Relaxed structures from a DFT study of a neutral C atom on As's site in clean GaAs(001)-c(4×4)β

They can include metastable forms and reference structures, such as a clean host or a free molecule. Learned potentials proposed many of the starting structures, and made any amorphous part.

A slab (As61CGa48H12, net moment 0.3 μB), relaxed in r2SCAN+rVV10 with the first 28 atoms held:
122
Lattice="11.2954 0 0 0 11.2954 0 0 0 32.5" pbc="T T F"
H 3.413 0.589 6
H 9.061 0.589 6
H 5.058 2.235 6
H 10.706 2.235 6
H 0.589 3.413 6
H 6.237 3.413 6
H 3.413 6.237 6
H 9.061 6.237 6
H 5.058 7.882 6
H 10.706 7.882 6
H 0.589 9.061 6
H 6.237 9.061 6
As 4.236 1.412 6.994
As 9.883 1.412 6.994
As 1.412 4.236 6.994
As 7.06 4.236 6.994
As 4.236 7.06 6.994
As 9.883 7.06 6.994
As 1.412 9.883 6.994
As 7.06 9.883 6.994
Ga 0 0 8.406
Ga 5.648 0 8.406
Ga 2.824 2.824 8.406
Ga 8.472 2.824 8.406
Ga 0 5.648 8.406
Ga 5.648 5.648 8.406
Ga 2.824 8.472 8.406
Ga 8.472 8.472 8.406
As 1.42 1.379 9.814
As 7.071 1.37 9.82
As 4.194 4.246 9.822
As 9.853 4.241 9.816
As 1.419 7.021 9.817
As 7.065 7.03 9.816
As 4.202 9.893 9.812
As 9.845 9.891 9.819
Ga 5.621 2.795 11.201
Ga 11.274 2.795 11.21
Ga 8.402 5.579 11.249
Ga 11.26 8.435 11.201
Ga 5.618 8.451 11.207
Ga 2.744 5.578 11.274
Ga 2.764 11.235 11.252
Ga 8.401 11.218 11.274
As 4.201 1.372 12.614
As 9.845 1.377 12.612
As 4.198 7.024 12.609
As 9.835 7.01 12.612
As 1.36 9.826 12.644
As 1.348 4.175 12.696
As 7.006 4.181 12.656
As 6.996 9.821 12.694
Ga 5.595 5.623 14.047
Ga 2.798 8.429 14.039
Ga 11.253 11.263 14.029
Ga 2.824 2.774 14.073
Ga 8.448 2.779 14.055
Ga 11.194 5.599 14.079
Ga 8.422 8.374 14.072
Ga 5.598 11.29 14.081
As 1.373 1.367 15.444
As 1.369 7.009 15.417
As 9.835 9.837 15.413
As 7.005 1.431 15.479
As 4.259 4.177 15.475
As 9.772 4.209 15.522
As 7.033 6.944 15.506
As 4.198 9.839 15.466
Ga 11.243 2.778 16.849
Ga 2.791 5.595 16.8
Ga 11.233 8.408 16.808
Ga 8.439 11.276 16.8
Ga 5.619 8.401 16.858
Ga 2.802 11.283 16.863
Ga 5.829 3.001 17.02
Ga 8.182 5.375 17.074
As 9.779 1.404 18.242
As 4.256 1.458 18.201
As 1.403 4.187 18.229
C 6.993 4.162 18.205
As 4.23 6.925 18.235
As 9.805 6.973 18.19
As 1.339 9.84 18.223
As 7.047 9.866 18.224
Ga 8.19 2.992 19.355
Ga 5.781 5.31 19.36
Ga 5.613 0.003 19.596
Ga 11.265 5.618 19.593
Ga 2.783 8.394 19.584
Ga 8.531 8.495 19.605
Ga 2.811 2.779 19.667
Ga 11.229 11.283 19.653
As 7.016 6.96 20.718
As 9.834 4.108 20.84
As 4.129 9.906 20.928
As 1.377 1.367 21.04
As 7.037 1.444 20.967
As 1.379 7.015 21.041
As 4.247 4.171 21.085
As 9.888 9.882 21.16
Ga 5.603 8.381 22.042
Ga 8.447 5.609 22.078
Ga 11.206 2.776 22.405
Ga 8.527 0.205 22.472
Ga 5.503 2.57 22.496
Ga 2.638 5.483 22.471
Ga 0.171 8.533 22.537
Ga 2.77 11.258 22.489
As 7.09 4.317 23.621
As 9.737 6.963 23.616
As 4.336 7.055 23.623
As 6.972 9.707 23.553
As 9.923 1.468 24.043
As 1.271 4.088 23.974
As 4.138 1.261 24.061
As 1.482 9.911 24.086
As 7.945 7.951 25.039
As 8.835 3.407 25.128
As 10.687 5.224 25.11
As 6.143 6.117 25.062
As 3.422 8.796 25.134
As 5.263 10.618 25.101

A slab (As61CGa48H12), relaxed in r2SCAN+rVV10 with the first 28 atoms held:
122
Lattice="11.2954 0 0 0 11.2954 0 0 0 32.5" pbc="T T F"
H 3.413 0.589 6
H 9.061 0.589 6
H 5.058 2.235 6
H 10.706 2.235 6
H 0.589 3.413 6
H 6.237 3.413 6
H 3.413 6.237 6
H 9.061 6.237 6
H 5.058 7.882 6
H 10.706 7.882 6
H 0.589 9.061 6
H 6.237 9.061 6
As 4.236 1.412 6.994
As 9.883 1.412 6.994
As 1.412 4.236 6.994
As 7.06 4.236 6.994
As 4.236 7.06 6.994
As 9.883 7.06 6.994
As 1.412 9.883 6.994
As 7.06 9.883 6.994
Ga 0 0 8.406
Ga 5.648 0 8.406
Ga 2.824 2.824 8.406
Ga 8.472 2.824 8.406
Ga 0 5.648 8.406
Ga 5.648 5.648 8.406
Ga 2.824 8.472 8.406
Ga 8.472 8.472 8.406
As 1.422 1.379 9.81
As 7.065 1.379 9.81
As 4.202 4.241 9.816
As 9.849 4.241 9.835
As 1.419 7.024 9.81
As 7.065 7.023 9.809
As 4.203 9.888 9.835
As 9.85 9.891 9.81
Ga 0.008 2.806 11.219
Ga 5.625 2.79 11.209
Ga 5.609 8.405 11.219
Ga 11.269 8.444 11.192
Ga 8.412 11.236 11.247
Ga 2.759 5.594 11.261
Ga 8.376 5.577 11.271
Ga 2.778 11.272 11.274
As 9.852 1.387 12.597
As 9.841 7.015 12.593
As 1.372 9.832 12.636
As 6.997 9.823 12.633
As 4.184 1.437 12.658
As 1.418 4.165 12.694
As 6.947 4.199 12.69
As 4.22 6.959 12.657
Ga 11.289 0.005 14.01
Ga 8.429 2.79 14.01
Ga 11.261 5.615 14.008
Ga 2.807 8.412 14.011
Ga 8.406 8.391 14.013
Ga 5.601 11.274 14.01
Ga 3.02 3.008 14.224
Ga 5.377 5.384 14.227
As 1.442 1.436 15.389
As 6.957 1.439 15.407
C 4.195 4.197 15.379
As 9.841 4.204 15.435
As 1.444 6.951 15.406
As 6.959 6.953 15.394
As 4.2 9.844 15.436
As 9.844 9.847 15.373
Ga 5.372 3.017 16.541
Ga 3.014 5.366 16.545
Ga 0.004 8.419 16.747
Ga 11.29 2.783 16.818
Ga 8.405 5.624 16.834
Ga 5.63 8.407 16.828
Ga 2.78 11.284 16.824
Ga 8.416 11.294 16.753
As 4.214 1.477 18.13
As 1.477 4.212 18.134
As 6.929 4.151 18.122
As 4.154 6.929 18.117
As 9.851 1.346 18.188
As 9.885 7.053 18.18
As 1.345 9.848 18.193
As 7.053 9.882 18.185
Ga 5.616 0.036 19.524
Ga 8.39 2.766 19.522
Ga 0.036 5.617 19.523
Ga 2.77 8.387 19.522
Ga 2.785 2.781 19.627
Ga 5.533 5.533 19.561
Ga 8.53 8.527 19.578
Ga 11.257 11.258 19.646
As 7.029 7.027 20.758
As 9.916 4.136 20.854
As 4.136 9.915 20.855
As 1.377 1.376 21.032
As 7.022 1.384 21.024
As 1.386 7.02 21.024
As 4.164 4.164 21.141
As 9.887 9.885 21.16
Ga 8.456 5.61 22.061
Ga 5.611 8.456 22.061
Ga 11.247 2.79 22.444
Ga 2.79 11.247 22.445
Ga 8.534 0.173 22.525
Ga 5.508 2.592 22.522
Ga 2.592 5.505 22.522
Ga 0.176 8.533 22.524
As 7.095 4.327 23.603
As 9.731 6.961 23.614
As 4.328 7.093 23.603
As 6.962 9.729 23.614
As 4.11 1.27 24.045
As 1.271 4.107 24.045
As 9.935 1.481 24.054
As 1.482 9.933 24.055
As 6.122 6.12 25.043
As 8.814 3.405 25.136
As 10.65 5.231 25.137
As 7.934 7.933 25.052
As 3.407 8.813 25.137
As 5.232 10.649 25.138
